Relaxed point defects in MgGa7Ir8 (Pm-3m)

Each is one defect in a periodic cell, named by the atoms that it adds and removes. Nearby atoms may have rearranged, and its site needn't be the most stable one. Unless it was free, the lattice is the bulk crystal's, which may come from another functional.

One Ir vacancy (Ga28Ir31Mg4), relaxed in r2SCAN:
63
Lattice="6.0522 -6.0522 -6.0522 6.0522 6.0522 -6.0522 6.0522 6.0522 6.0522" pbc="T T T"
Ga 9.078 0.001 -9.076
Ir 10.566 1.532 -7.58
Ga 9.078 -0.01 -6.054
Ga 9.08 3.026 -6.052
Ga 12.103 3.026 -6.063
Ga 6.111 -3.084 -5.993
Ga 6.055 3.029 -6.05
Ir 7.584 -1.527 -4.52
Ir 7.589 1.517 -4.515
Ir 10.574 1.527 -4.515
Ir 4.531 4.531 -4.522
Ir 7.6 4.483 -4.504
Ir 10.577 4.514 -4.521
Ir 13.642 4.522 -4.525
Ga 6.133 -3.119 -3.119
Ga 6.111 6.111 -3.084
Ga 8.986 6.133 -3.119
Ga 3.021 -3.017 -3.017
Ga 3.028 0.001 -3.027
Ga 6.051 -0.01 -3.026
Ga 9.086 -0.011 -3.019
Ga 3.035 3.035 -3.031
Ga 6.053 3.026 -3.024
Ga 9.087 3.021 -3.017
Ga 12.105 3.028 -3.027
Ga 12.094 6.051 -3.026
Ir 1.53 -1.521 -1.521
Ir 4.524 -1.539 -1.539
Ir 7.592 -1.537 -1.537
Ir 4.524 1.532 -1.539
Ir 7.59 1.527 -1.53
Ir 10.584 1.53 -1.521
Ir 4.513 4.513 -1.528
Ir 7.584 4.514 -1.528
Ir 10.565 4.524 -1.539
Ir 13.636 4.524 -1.539
Ir 7.584 7.584 -1.527
Ir 10.567 7.592 -1.537
Ir 13.632 7.59 -1.53
Mg 6.049 -0.006 -0.006
Ga 9.081 0.003 0.003
Ga 6.042 3.026 -0.002
Ga 9.078 3.028 0.001
Mg 6.046 6.046 -0.003
Mg 12.098 6.049 -0.006
Ga 9.078 6.051 -0.01
Ga 9.086 9.086 -0.011
Mg 0.09 0.09 0.09
Ga 2.969 0.059 0.059
Ga 2.934 2.934 0.08
Ir 4.525 1.532 1.532
Ir 7.569 1.537 1.537
Ir 10.535 1.548 1.548
Ir 4.515 4.515 1.54
Ir 7.58 4.522 1.537
Ir 10.566 4.524 1.532
Ir 7.589 7.589 1.517
Ir 10.574 7.59 1.527
Ga 2.938 2.938 2.938
Ga 6.042 3.033 3.033
Ga 6.055 6.055 3.029
Ir 4.529 4.529 4.529
Ir 7.6 7.6 4.483
